Relaxed point defects in Sr3Pd2O5 (Immm)

Each is one defect in a periodic cell, named by the atoms that it adds and removes. Nearby atoms may have rearranged, and its site needn't be the most stable one. Unless it was free, the lattice is the bulk crystal's, which may come from another functional.

One O vacancy (O44Pd18Sr27, charge +2), loosely relaxed in r2SCAN:
89
Lattice="10.5054 0 0 0 12.0619 0 5.2527 6.0309 10.4274" pbc="T T T"
O 4.676 1.993 0
Sr 10.45 4.236 0.003
O 8.695 6.056 0.002
O 1.76 6.192 0.001
Sr 7.003 8.042 0.002
Sr 10.5 8.042 0.024
O 1.743 9.89 -0.001
O 8.68 10.021 0.002
Sr 10.427 11.856 0
O 1.776 3.983 1.805
O 1.749 12.099 1.805
O 5.36 4.022 1.943
O 8.684 12.057 1.938
Pd 5.108 2.013 2.005
Pd 8.903 2.008 2.001
O 8.72 4.03 1.974
O 5.069 8.037 1.991
O 8.598 8.044 2.026
O 5.326 12.057 1.978
Pd 1.759 2.01 2.142
Pd 1.761 6.009 2.057
Pd 5.222 6.038 2.061
Pd 8.822 6.049 2.063
O 1.619 8.042 2.135
Pd 5.212 10.038 2.062
Pd 8.813 10.041 2.061
Pd 1.755 10.075 2.056
Sr 6.933 8.042 3.849
Sr 3.54 4.04 3.894
Sr 7.018 4.002 3.852
Sr 10.493 4.041 3.895
Sr 3.435 8.041 3.908
Sr 10.442 8.042 3.923
Sr 3.533 12.043 3.896
Sr 10.485 12.043 3.893
Sr 7.015 12.078 3.852
O 5.262 14.079 4.033
O 8.763 14.065 4.029
O 5.226 6.024 4.081
O 8.783 6.026 4.082
O 12.26 5.954 4.075
O 5.221 10.049 4.081
O 8.782 10.065 4.082
O 12.257 10.129 4.075
O 12.263 14.072 4.119
O 3.521 4.032 6.346
O 10.477 4.028 6.346
O 6.993 8.042 6.3
O 10.48 12.044 6.346
O 3.525 12.063 6.346
O 6.998 4.09 6.353
O 3.497 8.035 6.388
O 10.485 8.05 6.392
O 6.998 11.993 6.354
Sr 5.218 6.005 6.535
Sr 8.757 6.005 6.533
Sr 5.224 10.08 6.532
Sr 8.762 10.08 6.537
Sr 5.31 14.075 6.51
Sr 8.827 14.068 6.494
Sr 12.239 6.057 6.578
Sr 12.242 10.028 6.58
Sr 12.328 14.073 6.568
Pd 6.991 8.042 8.278
O 7.14 14.072 8.29
O 10.532 6.023 8.45
Pd 10.351 8.043 8.421
Pd 14.152 8.039 8.417
O 13.931 10.057 8.447
Pd 6.994 12.039 8.372
Pd 10.444 12.073 8.367
Pd 14.041 12.078 8.365
O 10.668 14.069 8.4
O 14.196 14.077 8.435
Pd 6.993 16.106 8.37
Pd 10.439 16.064 8.364
Pd 14.036 16.076 8.366
O 13.899 6.03 8.482
O 10.569 10.056 8.487
O 6.975 6.07 8.623
O 6.999 10.014 8.624
O 14.581 8.059 10.423
Sr 12.275 10.146 10.425
Sr 8.83 10.258 10.425
O 10.578 12.094 10.426
Sr 8.759 14.072 10.404
O 10.564 16.059 10.426
Sr 8.805 17.879 10.424
Sr 12.235 18.001 10.425

One O vacancy (O44Pd18Sr27, charge +1, atomic moments summing to 0.8 μB), loosely relaxed in r2SCAN:
89
Lattice="10.5054 0 0 0 12.0619 0 5.2527 6.0309 10.4274" pbc="T T T"
O 9.112 2.028 0
Sr 10.449 4.175 0.003
O 8.714 6.052 0.002
O 1.753 6.199 -0.001
Sr 7.003 8.042 0
Sr 10.496 8.043 0.028
O 8.697 10.026 0.002
Sr 10.421 11.913 0.001
Sr 6.978 12.007 -0.001
O 1.791 4.007 1.803
O 1.744 12.075 1.802
O 8.681 12.054 1.95
Pd 5.184 2.013 2.025
Pd 8.827 2.006 2.027
O 5.368 4.025 1.955
O 8.74 4.03 1.977
Pd 1.759 6.019 2.041
O 5.057 8.037 2.001
O 8.583 8.044 2.028
Pd 1.757 10.063 2.04
O 5.314 12.054 1.98
Pd 1.753 2.01 2.063
Pd 5.231 6.038 2.064
Pd 8.799 6.048 2.068
O 1.587 8.042 2.14
Pd 5.229 10.035 2.064
Pd 8.797 10.043 2.067
Sr 3.523 4.024 3.871
Sr 7.024 4.014 3.868
Sr 10.521 4.02 3.871
Sr 3.431 8.04 3.907
Sr 6.929 8.042 3.878
Sr 10.432 8.045 3.924
Sr 3.511 12.061 3.873
Sr 7.008 12.067 3.867
Sr 10.508 12.06 3.868
O 5.235 6.024 4.087
O 8.772 6.025 4.09
O 12.261 5.96 4.069
O 5.23 10.05 4.087
O 8.77 10.066 4.09
O 12.259 10.122 4.069
O 5.266 14.078 4.054
O 8.756 14.065 4.053
O 12.263 14.072 4.113
O 3.516 4.03 6.339
O 10.486 4.026 6.336
O 6.994 8.042 6.313
O 10.489 12.047 6.336
O 3.52 12.064 6.339
O 6.998 4.091 6.356
O 3.488 8.035 6.372
O 10.5 8.05 6.373
O 6.998 11.993 6.356
Sr 5.32 14.076 6.519
Sr 8.828 14.067 6.502
Sr 12.328 14.073 6.546
Sr 5.231 6.028 6.556
Sr 8.737 6.031 6.554
Sr 12.233 6.04 6.557
Sr 12.249 10.044 6.558
Sr 5.241 10.055 6.553
Sr 8.748 10.055 6.559
O 7.166 14.073 8.286
O 10.516 6.022 8.448
Pd 6.999 8.043 8.362
Pd 10.43 8.045 8.399
Pd 14.073 8.039 8.401
O 13.942 10.06 8.446
Pd 6.994 12.051 8.385
Pd 10.461 12.072 8.359
Pd 14.028 12.079 8.361
O 10.677 14.07 8.399
O 14.203 14.077 8.424
Pd 6.993 16.096 8.384
Pd 10.459 16.066 8.358
Pd 14.025 16.075 8.362
O 13.89 6.027 8.471
O 10.575 10.06 8.477
O 6.961 6.046 8.623
O 7.008 10.039 8.624
O 10.145 8.023 10.426
Sr 12.279 10.108 10.426
Sr 8.836 10.201 10.425
O 10.559 12.09 10.423
Sr 8.762 14.072 10.398
O 6.999 15.916 10.426
O 10.545 16.062 10.424
Sr 8.808 17.937 10.423

One Sr vacancy (O45Pd18Sr26, charge -2), relaxed in r2SCAN:
89
Lattice="10.5054 0 0 0 12.0619 0 5.2527 6.0309 10.4274" pbc="T T T"
Sr 3.518 0.005 0
O 5.437 1.96 -0.001
O 9.003 2.03 0.002
Sr 0.168 4.009 0.007
Sr 3.66 4.006 0.002
Sr 7.183 4.002 0.023
O 9.013 6.021 0.002
Sr 3.496 8.04 0.018
Sr 0.006 8.055 0
Sr 7.011 8.076 0.008
O 1.939 9.982 0.001
O 5.552 6.035 0.065
Sr 10.512 12.064 0.128
O 1.838 12.06 1.831
O 5.485 4.018 1.941
O 8.469 12.07 1.865
O 1.977 4.021 1.97
O 9.004 4.017 1.962
Pd 1.74 6.023 2.048
Pd 8.768 6.026 2.048
O 1.522 8.031 1.991
O 5.062 8.041 1.974
O 8.576 8.038 1.972
Pd 1.75 2.002 2.073
Pd 5.266 2.009 2.063
Pd 8.745 1.996 2.078
Pd 5.257 6.025 2.068
Pd 1.724 10.058 2.074
Pd 5.245 10.061 2.059
Pd 8.71 10.077 2.067
O 5.036 12.067 2.083
Sr 3.556 4.021 3.894
Sr 7.032 4.048 3.896
Sr 10.55 3.956 3.888
Sr 3.425 8.021 3.891
Sr 6.906 8.025 3.881
Sr 10.408 8.105 3.879
Sr 3.297 12.053 3.883
Sr 7.04 12.072 3.878
O 5.193 6.025 4.105
O 8.713 6.034 4.075
O 12.198 6.021 4.071
O 8.539 9.939 4.066
O 12.312 9.93 4.08
O 5.193 10.024 4.076
O 5.237 14.107 4.081
O 8.592 14.188 4.078
O 12.36 14.196 4.079
O 10.464 8.091 6.347
O 3.435 4.032 6.357
O 10.432 3.988 6.351
O 6.932 4.052 6.36
O 3.457 8.048 6.358
O 6.939 7.997 6.353
O 3.463 12.053 6.362
O 6.96 12.065 6.354
Sr 8.64 6.036 6.52
Sr 12.149 6.036 6.515
Sr 5.336 10.045 6.516
Sr 8.864 10.142 6.451
Sr 12.296 10.085 6.504
O 10.477 12.059 6.473
Sr 8.689 14.023 6.497
Sr 12.12 14.008 6.489
Sr 5.143 14.069 6.52
Sr 5.156 6.034 6.57
O 10.309 6.039 8.33
O 13.776 6.037 8.387
Pd 7.005 8.04 8.388
Pd 14.022 8.047 8.389
Pd 10.502 8.062 8.377
O 7.3 10.049 8.37
O 14.292 10.053 8.445
Pd 7.01 12.054 8.384
Pd 14.013 12.057 8.391
O 6.78 14.066 8.384
O 13.757 14.069 8.391
Pd 6.988 16.087 8.394
Pd 10.481 16.076 8.38
Pd 13.998 16.085 8.387
O 6.767 6.034 8.51
O 10.802 10.051 8.506
Pd 10.511 12.054 8.457
O 10.271 14.071 8.463
Sr 12.249 6.043 10.376
O 7.221 8.115 10.424
O 7.26 12.04 10.426
O 10.705 16.132 10.426
O 14.236 16.071 10.425

One Pd vacancy (O45Pd17Sr27, charge -2), loosely relaxed in r2SCAN:
89
Lattice="10.5054 0 0 0 12.0619 0 5.2527 6.0309 10.4274" pbc="T T T"
O 5.527 2.018 0.013
Sr 0.044 8.045 0.019
O 5.517 10.048 0.015
O 5.393 6.025 0.15
O 2.01 12.062 1.868
O 8.888 12.061 1.911
Pd 1.79 2.016 2.015
Pd 5.26 2.014 2.045
Pd 8.738 2.026 2.015
O 8.496 4.027 2.004
Pd 1.738 6.027 2.048
Pd 8.763 6.028 2.038
O 8.506 8.033 1.981
Pd 1.788 10.046 2.015
Pd 5.258 10.045 2.048
Pd 8.735 10.035 2.018
O 5.478 12.06 1.97
O 1.499 4.018 2.076
O 5.021 4.014 2.068
Pd 5.281 6.027 2.116
O 1.515 8.039 2.07
O 5.031 8.042 2.062
Sr 10.557 12.062 3.78
Sr 3.381 4.026 3.916
Sr 6.887 4.02 3.911
Sr 10.374 4.001 3.916
Sr 3.388 8.032 3.916
Sr 6.897 8.032 3.907
Sr 10.384 8.057 3.914
Sr 3.541 12.061 3.874
Sr 7.057 12.063 3.885
O 8.666 10.03 4.047
O 12.234 10.079 4.046
O 12.234 14.043 4.047
O 8.666 14.087 4.045
O 8.686 6.032 4.075
O 12.168 6.029 4.082
O 5.202 10.062 4.082
O 5.196 14.057 4.08
O 5.166 6.029 4.183
O 10.405 12.066 6.096
O 10.438 3.996 6.35
O 10.447 8.061 6.346
O 3.45 4.026 6.372
O 6.953 4.041 6.369
O 3.453 8.028 6.369
O 6.955 8.004 6.367
O 3.463 12.067 6.357
O 6.919 12.076 6.358
Sr 5.163 10.033 6.523
Sr 5.154 14.088 6.524
Sr 5.285 6.028 6.579
Sr 8.804 6.031 6.571
Sr 12.28 6.028 6.564
Sr 8.776 10.167 6.568
Sr 12.082 10.186 6.565
Sr 12.067 13.937 6.572
Sr 8.76 13.959 6.564
O 10.676 6.03 8.434
Pd 7.032 8.042 8.39
Pd 10.497 8.06 8.388
Pd 14.016 8.05 8.391
O 10.434 10.022 8.422
O 6.837 10.056 8.35
O 13.825 10.061 8.392
Pd 6.952 12.068 8.382
Pd 14.062 12.064 8.385
O 6.77 14.069 8.403
O 10.405 14.101 8.429
O 13.79 14.061 8.414
Pd 7.03 16.073 8.393
Pd 10.483 16.063 8.391
Pd 14.011 16.068 8.395
O 7.213 6.028 8.535
O 14.176 6.029 8.485
Sr 5.395 6.033 10.421
Sr 8.943 6.031 10.404
Sr 12.382 6.03 10.408
O 14.32 8.057 10.418
O 7.308 8.161 10.417
Sr 5.327 10.043 10.421
Sr 8.895 10.141 10.359
Sr 12.226 10.122 10.361
O 7.223 12.046 10.424
O 14.287 12.043 10.423
Sr 8.873 13.977 10.374
Sr 12.201 13.999 10.368
O 7.311 15.974 10.419
O 14.315 16.08 10.421

One interstitial Sr atom (O45Pd18Sr28, charge +2), loosely relaxed in r2SCAN:
91
Lattice="10.5054 0 0 0 12.0619 0 5.2527 6.0309 10.4274" pbc="T T T"
Sr 3.456 4.024 0.001
Sr 6.98 4.017 0.008
O 8.693 10.046 0.003
O 5.245 10.067 0.015
Sr 6.99 10.052 1.84
O 1.925 12.07 1.901
Pd 5.223 1.993 2.035
Pd 8.854 2 2.031
O 1.525 4.011 1.985
O 5.08 4.019 2.024
O 8.595 4.019 2.04
Pd 1.76 6.001 2.048
Pd 5.2 6.048 2.027
Pd 8.848 6.038 2.03
O 1.806 8.032 2.047
O 5.393 8.06 1.97
O 8.692 8.067 1.973
Pd 4.49 10.047 2.009
Pd 9.489 10.044 1.993
Pd 1.755 10.067 2.041
O 5.419 12.043 1.992
O 8.718 12.03 1.978
Pd 1.758 2.017 2.052
Sr 3.441 4.012 3.898
Sr 6.943 4.022 3.873
Sr 10.454 4.019 3.904
Sr 3.488 7.962 3.926
Sr 10.548 7.965 3.918
Sr 3.495 12.137 3.925
Sr 10.554 12.128 3.918
Sr 7.023 7.789 3.976
O 5.113 10.038 3.981
O 8.869 10.045 3.98
Sr 7.036 12.309 3.983
O 5.242 6.03 4.07
O 8.78 6.029 4.07
O 12.258 5.995 4.081
O 12.254 10.09 4.061
O 5.254 14.073 4.077
O 8.783 14.071 4.072
O 12.26 14.074 4.086
O 7.032 4.04 6.347
O 3.503 8.013 6.341
O 6.994 8.012 6.331
O 10.488 8.028 6.337
O 3.503 12.08 6.343
O 6.983 12.06 6.334
O 10.471 12.078 6.335
O 3.53 4.023 6.373
O 10.529 4.017 6.381
Sr 5.144 10.048 6.468
Sr 8.648 10.043 6.465
Sr 12.139 10.057 6.505
Sr 5.299 5.998 6.568
Sr 8.82 6.001 6.563
Sr 12.318 5.996 6.551
Sr 5.255 14.101 6.57
Sr 8.782 14.105 6.562
Sr 12.267 14.099 6.567
Pd 10.463 8.056 8.349
Pd 14.081 8.064 8.347
O 13.745 10.047 8.342
Pd 10.436 12.041 8.347
Pd 14.085 12.028 8.349
O 10.668 6.041 8.423
Pd 7.009 8.053 8.352
O 6.712 10.041 8.36
O 10.195 10.048 8.358
Pd 7.009 12.026 8.351
O 7.043 14.058 8.402
O 14.031 14.054 8.449
Pd 7.026 16.092 8.381
Pd 10.415 16.087 8.415
Pd 14.087 16.083 8.409
O 7.179 6.038 8.491
O 14.184 6.045 8.479
O 10.545 14.061 8.456
Sr 12.35 6.323 10.238
Sr 12.277 13.772 10.238
Sr 5.366 6.1 10.382
Sr 8.827 6.139 10.379
O 7.059 8.091 10.414
O 10.551 8.097 10.412
O 14.06 8.128 10.412
Sr 15.735 10.05 10.417
O 10.526 11.978 10.408
O 14.021 11.974 10.411
O 7.051 12.063 10.413
Sr 5.296 13.977 10.372
Sr 8.725 13.998 10.376
O 6.871 15.981 10.422

One interstitial Sr atom (O45Pd18Sr28, charge +1, atomic moments summing to 1 μB), loosely relaxed in r2SCAN:
91
Lattice="10.5054 0 0 0 12.0619 0 5.2527 6.0309 10.4274" pbc="T T T"
Sr 3.458 4.018 0.008
Sr 6.961 4.02 0.018
O 8.619 10.051 0.014
Sr 6.759 10.047 1.888
O 1.883 12.062 1.943
Pd 5.258 2.005 2.036
Pd 8.835 1.998 2.038
O 1.585 4.015 1.983
O 5.111 4.017 2.002
O 8.62 4.02 2.002
Pd 5.241 6.032 2.033
Pd 8.825 6.042 2.035
O 1.783 8.035 1.986
O 5.36 8.015 1.992
O 8.641 8.068 1.996
Pd 4.253 10.044 2.015
Pd 9.333 10.046 1.994
Pd 1.647 10.058 2.046
O 8.67 12.033 2.002
O 5.384 12.085 1.997
Pd 1.749 2.011 2.054
Pd 1.753 6.017 2.053
Sr 3.474 4.015 3.88
Sr 6.968 4.019 3.862
Sr 10.472 4.022 3.887
Sr 3.516 7.959 3.914
Sr 10.535 7.983 3.908
Sr 3.532 12.141 3.916
Sr 10.544 12.114 3.913
Sr 7.013 7.824 3.982
O 5.281 10.046 4.042
O 8.895 10.047 4.01
Sr 7.029 12.275 3.982
O 5.261 6.01 4.081
O 8.782 6.024 4.074
O 12.272 6.014 4.078
O 12.237 10.063 4.06
O 5.271 14.087 4.084
O 8.789 14.079 4.076
O 12.27 14.074 4.08
O 7.039 4.026 6.348
O 10.543 4.019 6.329
O 3.509 8.033 6.338
O 10.497 8.037 6.331
O 3.514 12.063 6.339
O 10.496 12.06 6.33
O 3.535 4.021 6.368
O 7.015 8.003 6.353
O 7.013 12.087 6.35
Sr 12.315 6.004 6.536
Sr 5.176 10.045 6.481
Sr 8.666 10.046 6.476
Sr 12.168 10.05 6.503
Sr 12.29 14.092 6.541
Sr 5.303 5.992 6.567
Sr 8.831 5.99 6.561
Sr 5.282 14.109 6.574
Sr 8.805 14.11 6.564
Pd 10.492 8.062 8.344
Pd 10.479 12.033 8.343
O 10.656 6.047 8.401
O 14.168 6.046 8.444
Pd 7.013 8.052 8.365
Pd 14.064 8.071 8.35
O 6.747 10.047 8.371
O 10.214 10.047 8.375
O 13.735 10.048 8.389
Pd 7.014 12.04 8.363
Pd 14.064 12.026 8.35
O 7.081 14.065 8.441
O 10.575 14.054 8.407
O 14.088 14.053 8.433
Pd 7.007 16.087 8.382
Pd 10.498 16.084 8.383
Pd 14.057 16.082 8.415
O 7.165 6.035 8.464
Sr 12.337 6.28 10.249
Sr 12.294 13.818 10.241
Sr 5.347 6.096 10.38
Sr 8.824 6.122 10.377
O 7.054 8.063 10.422
O 10.547 8.086 10.405
O 14.087 8.082 10.413
Sr 15.731 10.049 10.426
O 7.041 12.046 10.421
O 10.523 12.008 10.402
O 14.048 12.007 10.412
Sr 5.307 13.998 10.376
Sr 8.769 13.993 10.372
O 6.857 16.036 10.421
O 10.527 16.082 10.378

One interstitial Pd atom (O45Pd19Sr27, charge +2), loosely relaxed in r2SCAN:
91
Lattice="10.5054 0 0 0 12.0619 0 5.2527 6.0309 10.4274" pbc="T T T"
O 5.407 9.992 0.035
O 9.004 10.018 0.034
Sr 7.086 8.026 0.052
Sr 7.159 12.065 0.065
O 4.995 4 1.819
O 8.506 4.016 1.84
O 1.515 4.009 1.903
Pd 1.745 2.014 2.022
Pd 5.144 2.019 1.996
Pd 8.895 2.063 1.997
Pd 1.763 5.999 2.015
Pd 5.148 5.978 1.98
Pd 8.862 5.977 1.997
O 1.63 8.026 2.04
Pd 1.766 10.05 2.031
Pd 5.077 10.048 1.993
Pd 9.023 10.034 2.006
O 1.961 12.061 1.961
O 5.142 8.019 2.124
O 8.677 8.02 2.116
O 5.411 12.058 2.076
O 8.847 12.066 2.113
Pd 7.047 10.039 3.451
Sr 6.948 4.006 3.835
Sr 3.414 4.004 3.87
Sr 10.505 4.021 3.902
Sr 6.953 7.447 3.929
Sr 10.501 7.949 3.915
Sr 3.418 7.972 3.902
Sr 3.515 12.117 3.904
Sr 10.588 12.112 3.907
Sr 7.034 12.644 3.931
O 5.125 5.869 4.044
O 5.075 10.044 4.028
O 8.992 10.049 4.043
O 8.798 5.88 4.059
O 12.232 5.994 4.059
O 12.253 10.06 4.052
O 12.247 14.074 4.062
O 5.147 14.183 4.057
O 8.84 14.221 4.059
O 6.983 4.029 6.328
O 6.978 7.946 6.312
O 6.961 12.109 6.313
O 3.465 4.023 6.393
O 10.527 4.031 6.394
O 3.476 8.023 6.355
O 10.477 8.007 6.365
O 3.46 12.044 6.361
O 10.457 12.047 6.359
Sr 5.174 10.036 6.512
Sr 8.663 10.039 6.517
Sr 12.173 10.038 6.532
Sr 5.275 5.969 6.57
Sr 8.841 5.979 6.578
Sr 12.322 6.021 6.562
Sr 5.161 14.097 6.574
Sr 8.726 14.114 6.572
Sr 12.193 14.059 6.559
Pd 6.992 8.012 8.339
Pd 7.003 12.056 8.338
Pd 10.489 8.016 8.387
Pd 14.016 8.031 8.377
O 6.805 10.035 8.36
O 10.279 10.031 8.424
O 13.8 10.038 8.447
Pd 10.491 12.044 8.384
Pd 14.02 12.043 8.384
O 6.868 14.068 8.39
O 10.369 14.068 8.405
O 13.837 14.066 8.416
Pd 7.015 16.083 8.366
Pd 10.534 16.087 8.409
Pd 14.032 16.078 8.406
O 7.229 6.017 8.48
O 10.769 6.018 8.502
O 14.232 6.017 8.491
Sr 8.658 10.033 10.349
Sr 5.434 6.045 10.41
Sr 8.874 6.047 10.407
O 14.259 7.931 10.416
O 7.177 8.016 10.394
O 10.728 7.953 10.425
Sr 5.223 10.039 10.354
Sr 12.175 10.034 10.371
O 7.204 12.086 10.391
O 10.742 12.144 10.414
O 14.268 12.155 10.415
Sr 5.373 14.039 10.404
Sr 8.803 14.034 10.405
O 7.244 16.035 10.412

One interstitial Pd atom (O45Pd19Sr27, charge +1, atomic moments summing to 1 μB), loosely relaxed in r2SCAN:
91
Lattice="10.5054 0 0 0 12.0619 0 5.2527 6.0309 10.4274" pbc="T T T"
O 5.497 10 0.023
O 9.022 10.02 0.018
Sr 7.116 8.045 0.068
Sr 7.165 12.038 0.064
O 4.979 3.999 1.808
O 8.504 4.016 1.825
O 1.503 4.009 1.889
O 1.958 12.062 1.949
Pd 1.747 2.013 2.019
Pd 5.155 2.018 1.991
Pd 8.891 2.061 1.997
Pd 1.762 6.002 2.017
Pd 5.146 5.979 1.981
Pd 8.865 5.978 1.997
O 1.655 8.028 2.045
Pd 5.086 10.044 1.999
Pd 8.995 10.038 2.028
Pd 1.777 10.051 2.035
O 5.187 8.012 2.118
O 8.691 8.017 2.115
O 5.408 12.058 2.065
O 8.837 12.074 2.111
Pd 7.027 10.037 3.713
Sr 6.943 4.005 3.828
Sr 3.408 4.002 3.86
Sr 10.496 4.022 3.898
Sr 6.958 7.446 3.901
Sr 3.426 7.995 3.894
Sr 10.503 7.974 3.91
Sr 3.51 12.098 3.894
Sr 10.585 12.09 3.898
Sr 7.032 12.636 3.899
O 5.118 5.862 4.042
O 4.977 10.041 4.037
O 5.14 14.185 4.048
O 8.793 5.868 4.056
O 12.225 5.987 4.06
O 9.05 10.053 4.062
O 12.242 10.064 4.057
O 12.234 14.078 4.059
O 8.826 14.231 4.055
O 6.975 4.031 6.323
O 6.972 7.925 6.318
O 6.944 12.125 6.318
O 3.454 4.021 6.371
O 10.511 4.03 6.384
O 3.466 8.024 6.358
O 10.478 8.008 6.367
O 3.441 12.044 6.36
O 10.444 12.047 6.359
Sr 5.168 10.04 6.501
Sr 8.664 10.039 6.513
Sr 12.169 10.042 6.527
Sr 5.276 5.962 6.561
Sr 8.849 5.982 6.573
Sr 12.323 6.012 6.558
Sr 5.137 14.098 6.561
Sr 8.701 14.115 6.559
Sr 12.167 14.064 6.552
Pd 6.991 8.002 8.342
Pd 6.996 12.068 8.342
Pd 10.496 8.013 8.387
Pd 14.016 8.025 8.38
O 6.815 10.036 8.361
O 10.291 10.033 8.436
Pd 10.494 12.053 8.383
Pd 14.013 12.051 8.383
O 6.825 14.075 8.379
O 10.33 14.068 8.388
O 13.807 14.066 8.4
Pd 7.025 16.079 8.364
Pd 10.532 16.079 8.406
Pd 14.023 16.074 8.394
O 7.249 6.012 8.486
O 10.772 6.015 8.49
O 14.244 6.014 8.476
O 13.799 10.037 8.454
Sr 8.655 10.035 10.346
Sr 8.888 6.032 10.417
O 10.747 7.945 10.422
O 14.283 7.926 10.415
O 7.196 8.008 10.395
Sr 5.22 10.038 10.35
Sr 12.171 10.037 10.369
O 7.233 12.107 10.395
O 10.756 12.155 10.414
O 14.295 12.16 10.412
Sr 5.38 14.069 10.426
Sr 8.833 14.051 10.423
O 7.27 16.031 10.409
Sr 5.433 18.081 10.413

O in place of one Sr atom (O46Pd18Sr26, charge -2), loosely relaxed in r2SCAN:
90
Lattice="10.5054 0 0 0 12.0619 0 5.2527 6.0309 10.4274" pbc="T T T"
Sr 10.424 3.83 0.102
O 5.132 12.037 1.839
Pd 1.954 1.97 1.98
Pd 5.31 1.975 2.003
Pd 8.461 1.953 1.987
O 10.449 2.03 2.01
O 1.759 4.021 1.965
O 5.115 4.005 2.046
O 8.517 4.019 2.008
Pd 1.812 6.031 2.02
Pd 5.271 6.023 2.039
Pd 8.722 6.034 2.026
O 1.963 8.045 2.029
O 5.513 8.023 2.032
O 9.035 8.033 1.982
Pd 5.292 10.034 2.014
Pd 1.719 10.063 1.982
Pd 8.779 10.056 1.977
O 2.036 12.038 2.099
O 8.333 12.015 2.056
Sr 10.461 3.888 3.742
Sr 10.486 12.145 3.661
Sr 3.482 4.033 3.892
Sr 6.933 4.034 3.905
Sr 3.599 8.032 3.887
Sr 7.116 8.039 3.891
Sr 10.611 8.049 3.852
Sr 3.559 12.009 3.906
Sr 6.924 12 3.941
O 8.762 6.026 4.046
O 12.313 6.019 4.045
O 8.797 10.043 4.038
O 12.264 10.047 4.036
O 5.268 14.015 4.047
O 12.401 14.062 4.047
O 5.28 6.042 4.075
O 5.277 10.027 4.065
O 8.568 14.035 4.055
O 7.003 3.998 6.35
O 10.533 3.991 6.287
O 10.516 8.001 6.323
O 10.529 12.07 6.276
O 3.568 3.992 6.353
O 3.524 8.016 6.36
O 6.973 8.06 6.359
O 3.546 12.041 6.355
O 7.017 11.999 6.37
Sr 8.786 5.997 6.487
Sr 12.199 5.998 6.47
Sr 8.692 10.037 6.499
Sr 12.202 10.053 6.494
Sr 5.361 14.065 6.539
Sr 8.843 14.05 6.493
Sr 12.393 14.05 6.499
Sr 5.236 6.02 6.606
Sr 5.191 9.994 6.59
O 7.157 6.007 8.243
O 13.749 5.997 8.283
O 10.349 10.042 8.312
Pd 10.514 12.059 8.313
O 10.777 14.05 8.343
Pd 10.536 16.051 8.335
Pd 6.978 7.999 8.416
Pd 10.543 8.014 8.364
Pd 13.992 7.982 8.417
O 13.836 10.024 8.375
Pd 7.011 12.025 8.394
Pd 14.037 12.04 8.381
O 7.221 14.043 8.355
O 14.276 14.048 8.409
Pd 6.956 16.077 8.397
Pd 14.064 16.081 8.41
O 10.396 6.001 8.473
O 6.768 10.021 8.511
O 7.373 8.096 10.401
O 13.562 8.132 10.401
O 10.432 8.195 10.398
Sr 8.726 10.107 10.392
Sr 12.153 10.114 10.376
O 13.943 11.973 10.416
O 6.823 12.08 10.424
O 10.417 12.067 10.391
Sr 8.791 14.03 10.403
Sr 12.273 13.996 10.397
Sr 5.299 14.1 10.409
O 7.175 15.895 10.402
O 10.466 15.911 10.388
O 13.748 15.926 10.405
Sr 8.649 18.012 10.366
Sr 12.266 18.011 10.359

Sr in place of one O atom (O44Pd18Sr28, charge +2), loosely relaxed in r2SCAN:
90
Lattice="10.5054 0 0 0 12.0619 0 5.2527 6.0309 10.4274" pbc="T T T"
Sr 3.592 4.438 -0.001
O 5.325 6.119 0
O 8.601 6.14 0.001
O 1.727 6.221 0.001
Sr 0.005 8.041 0.011
Sr 3.508 8.04 0.001
Sr 6.978 8.041 0.005
O 1.726 9.86 0
O 8.6 9.943 0.001
O 5.322 9.963 0
O 1.708 3.993 1.767
O 1.706 12.086 1.768
O 5.28 4.016 1.905
O 8.656 4.021 1.893
O 5.278 12.066 1.906
O 8.653 12.063 1.892
Pd 4.943 2.011 1.97
Pd 8.995 2.011 1.968
O 5.304 8.04 1.993
Pd 1.732 6.016 2.062
Pd 5.17 6.033 2.063
Pd 8.778 6.043 2.057
O 9.008 8.042 2.053
Pd 5.17 10.048 2.063
Pd 8.778 10.041 2.056
Pd 1.732 10.065 2.062
O 1.895 8.041 2.167
Pd 1.721 2.008 2.435
Sr 7.067 8.044 3.73
Sr 6.981 3.984 3.81
Sr 6.982 12.099 3.811
Sr 3.482 4.04 3.94
Sr 10.483 4.047 3.931
Sr 3.563 8.041 3.946
Sr 10.579 8.04 3.945
Sr 3.484 12.041 3.941
Sr 10.482 12.035 3.934
O 5.249 14.072 3.987
O 8.7 14.073 3.986
O 12.242 5.949 4.092
O 5.18 5.977 4.06
O 8.789 5.986 4.058
O 5.182 10.105 4.061
O 8.789 10.096 4.058
O 12.242 10.134 4.092
O 12.194 14.078 4.436
O 6.96 8.034 5.992
O 6.991 4.1 6.335
O 6.99 11.982 6.335
O 3.542 4.059 6.371
O 10.434 4.075 6.367
O 3.449 8.041 6.437
O 10.505 8.042 6.44
O 3.542 12.023 6.371
O 10.435 12.007 6.368
Sr 5.231 6.002 6.495
Sr 8.734 6.011 6.487
Sr 5.229 10.081 6.496
Sr 8.735 10.073 6.488
Sr 5.344 14.072 6.482
Sr 8.834 14.072 6.475
Sr 12.233 6.065 6.615
Sr 12.233 10.017 6.616
Sr 12.341 14.068 6.695
Pd 6.97 8.043 7.995
O 7.184 14.072 8.267
Pd 6.986 12.052 8.365
Pd 10.42 12.067 8.366
Pd 14.036 12.076 8.372
O 10.595 14.072 8.43
O 14.292 14.073 8.381
Pd 6.987 16.092 8.364
Pd 10.42 16.076 8.364
Pd 14.035 16.068 8.372
O 10.522 6.033 8.519
O 13.905 6.03 8.529
Pd 10.197 8.041 8.456
Pd 14.247 8.041 8.456
O 10.527 10.048 8.521
O 13.907 10.052 8.527
O 6.954 6.054 8.655
O 6.958 10.029 8.656
Sr 6.966 8.038 10.422
O 9.518 8.042 10.426
O 14.923 8.041 10.425
Sr 12.22 10.194 10.426
Sr 15.596 10.476 10.425
Sr 8.842 17.677 10.426
Sr 15.596 17.668 10.424
Sr 12.217 17.951 10.424
